Relaxed structures: Fm-3m PbF2(110) on F-43m BeS(110)

2 cells of PbF2(110) on 3 of BeS(110), with [001] along [1-1-2]; the film is strained by +1.1% and +1.1% in the plane and −1.1% along its normal. The learned potential PET-MAD placed the film on the substrate, for up to three pairs of terminations. DFT then relaxed up to 6 Å on each side of the interface, with the rest of the substrate held and the rest of the film rigid, and the same atoms of each slab alone.

The interface (33 Be, 36 F, 18 Pb and 33 S atoms), relaxed in r2SCAN+rVV10:
120
Lattice="3.4399 4.8647 0 -6.8798 4.8647 0 0 0 50.4" pbc="T T F"
S -1.722 3.59 7.345
S 1.717 3.59 7.345
S -1.722 8.455 7.345
Be -3.442 4.526 7.836
Be -0.002 4.526 7.836
Be -3.442 9.39 7.836
Be -1.718 2.434 9.095
Be 1.722 2.434 9.095
Be -1.718 7.299 9.095
S 0.002 1.22 9.153
S -3.438 6.085 9.153
S 0.002 6.085 9.153
S -1.719 3.641 10.851
S 1.72 3.641 10.851
Be -3.439 4.861 10.881
Be 0.001 4.861 10.881
S -1.719 8.506 10.851
Be -3.439 9.726 10.881
S 0 1.216 12.574
Be -1.72 2.432 12.574
Be 1.72 2.432 12.574
S -3.44 6.081 12.574
S 0 6.081 12.574
Be -1.72 7.297 12.574
Be 0 0 14.294
S -5.16 3.649 14.294
S -1.72 3.648 14.294
S 1.72 3.648 14.294
Be -3.44 4.865 14.294
Be 0 4.865 14.294
S 0 1.216 16.014
Be -1.72 2.432 16.014
Be 1.72 2.432 16.014
S -3.44 6.081 16.014
S 0 6.081 16.014
Be -1.72 7.297 16.014
Be 0 0 17.734
S -5.16 3.648 17.734
S -1.72 3.648 17.734
S 1.72 3.648 17.734
Be -3.44 4.865 17.734
Be 0 4.865 17.734
S 0 1.216 19.454
Be -1.72 2.432 19.454
Be 1.72 2.432 19.454
S -3.44 6.081 19.454
S 0 6.081 19.454
Be -1.72 7.297 19.454
Be 0.001 4.851 21.142
S -1.727 3.645 21.176
S 1.724 3.645 21.164
Be -3.442 4.872 21.189
S -1.717 8.509 21.179
Be -3.439 9.726 21.166
S -0.003 1.236 22.856
Be -1.72 2.432 22.912
S -3.428 6.074 22.913
S -0.012 6.072 22.891
Be -5.134 7.276 22.89
Be -1.752 7.31 22.926
Be 0 4.44 24.125
Be -0.026 0.056 24.574
S 1.735 3.574 24.62
S -5.142 3.677 24.614
S -1.723 3.585 24.688
Be -3.413 4.897 24.709
F -0.159 0.786 25.911
F -3.376 5.681 25.995
Pb 0.739 6.086 26.498
Pb -3.044 8.001 26.998
F -1.193 6.619 27.807
F -1.856 2.428 28.119
F 1.478 4.576 28.054
F -5.366 4.569 28.513
Pb 0.6 2.344 28.745
Pb -2.761 4.732 28.782
F -3.866 6.864 29.162
F -0.695 3.99 29.825
F -0.091 1.178 30.649
F -3.575 3.633 30.68
Pb 0.632 5.808 30.688
F 1.662 3.619 30.831
F -1.847 6.088 30.789
Pb -2.72 8.404 30.767
F -1.855 2.333 32.77
Pb 0.72 2.321 32.771
F -0.147 4.747 32.771
F -5.294 4.765 32.77
Pb -2.72 4.754 32.771
F -3.587 7.179 32.771
F -0.147 1.099 34.83
F -3.587 3.531 34.83
F 1.585 3.549 34.83
F -1.854 5.981 34.83
Pb 0.72 5.97 34.83
Pb -2.72 8.402 34.83
F -1.855 2.333 36.89
Pb 0.72 2.321 36.89
F -0.147 4.747 36.89
F -5.294 4.765 36.89
Pb -2.72 4.754 36.89
F -3.587 7.179 36.89
F -0.155 1.085 38.932
F -3.595 3.517 38.932
F 1.599 3.566 38.93
F -1.841 5.998 38.93
Pb 0.718 5.973 38.916
Pb -2.722 8.405 38.916
F -1.893 2.274 41.109
Pb 0.719 2.323 41.142
F -5.333 4.707 41.109
Pb -2.721 4.755 41.142
F -0.103 4.812 41.112
F -3.543 7.245 41.112
F -0.201 1.032 42.934
F -3.641 3.464 42.934
F 1.645 3.626 42.931
F -1.795 6.058 42.931
Pb 0.72 5.974 42.984
Pb -2.72 8.406 42.984

The strained slab of Fm-3m PbF2(110) alone (36 F and 18 Pb atoms), relaxed in r2SCAN+rVV10:
54
Lattice="3.4399 4.8647 0 -6.8798 4.8647 0 0 0 30.24" pbc="T T F"
F 1.626 3.627 7.039
Pb 0.713 5.979 6.997
F -1.809 6.065 7.05
Pb -2.724 8.407 6.996
F -0.208 1.023 7.052
F -3.648 3.457 7.058
Pb 0.709 2.324 8.833
Pb -2.729 4.759 8.832
F -3.553 7.236 8.849
F -1.904 2.282 8.851
F -5.348 4.712 8.854
F -0.113 4.803 8.852
F -0.169 1.079 11.029
F -3.609 3.514 11.034
F 1.584 3.563 11.034
F -1.85 5.991 11.038
Pb 0.71 5.972 11.048
Pb -2.734 8.4 11.052
F -1.867 2.33 13.061
Pb 0.707 2.318 13.062
F -0.16 4.744 13.062
F -5.307 4.762 13.061
Pb -2.733 4.75 13.062
F -3.6 7.176 13.062
F -0.16 1.095 15.121
F -3.6 3.528 15.121
F 1.573 3.546 15.121
F -1.867 5.978 15.121
Pb 0.707 5.967 15.121
Pb -2.733 8.399 15.121
F -1.867 2.33 17.181
Pb 0.707 2.318 17.181
F -0.16 4.744 17.181
F -5.307 4.762 17.181
Pb -2.733 4.75 17.181
F -3.6 7.176 17.181
F -0.168 1.082 19.223
F -3.608 3.514 19.223
F 1.586 3.563 19.221
F -1.854 5.995 19.221
Pb 0.705 5.97 19.207
Pb -2.735 8.402 19.207
F -1.906 2.271 21.4
Pb 0.707 2.32 21.433
F -5.346 4.703 21.4
Pb -2.733 4.752 21.433
F -0.116 4.809 21.403
F -3.556 7.241 21.403
F -0.214 1.029 23.225
F -3.654 3.461 23.225
F 1.632 3.623 23.222
F -1.808 6.055 23.222
Pb 0.707 5.971 23.276
Pb -2.733 8.403 23.276
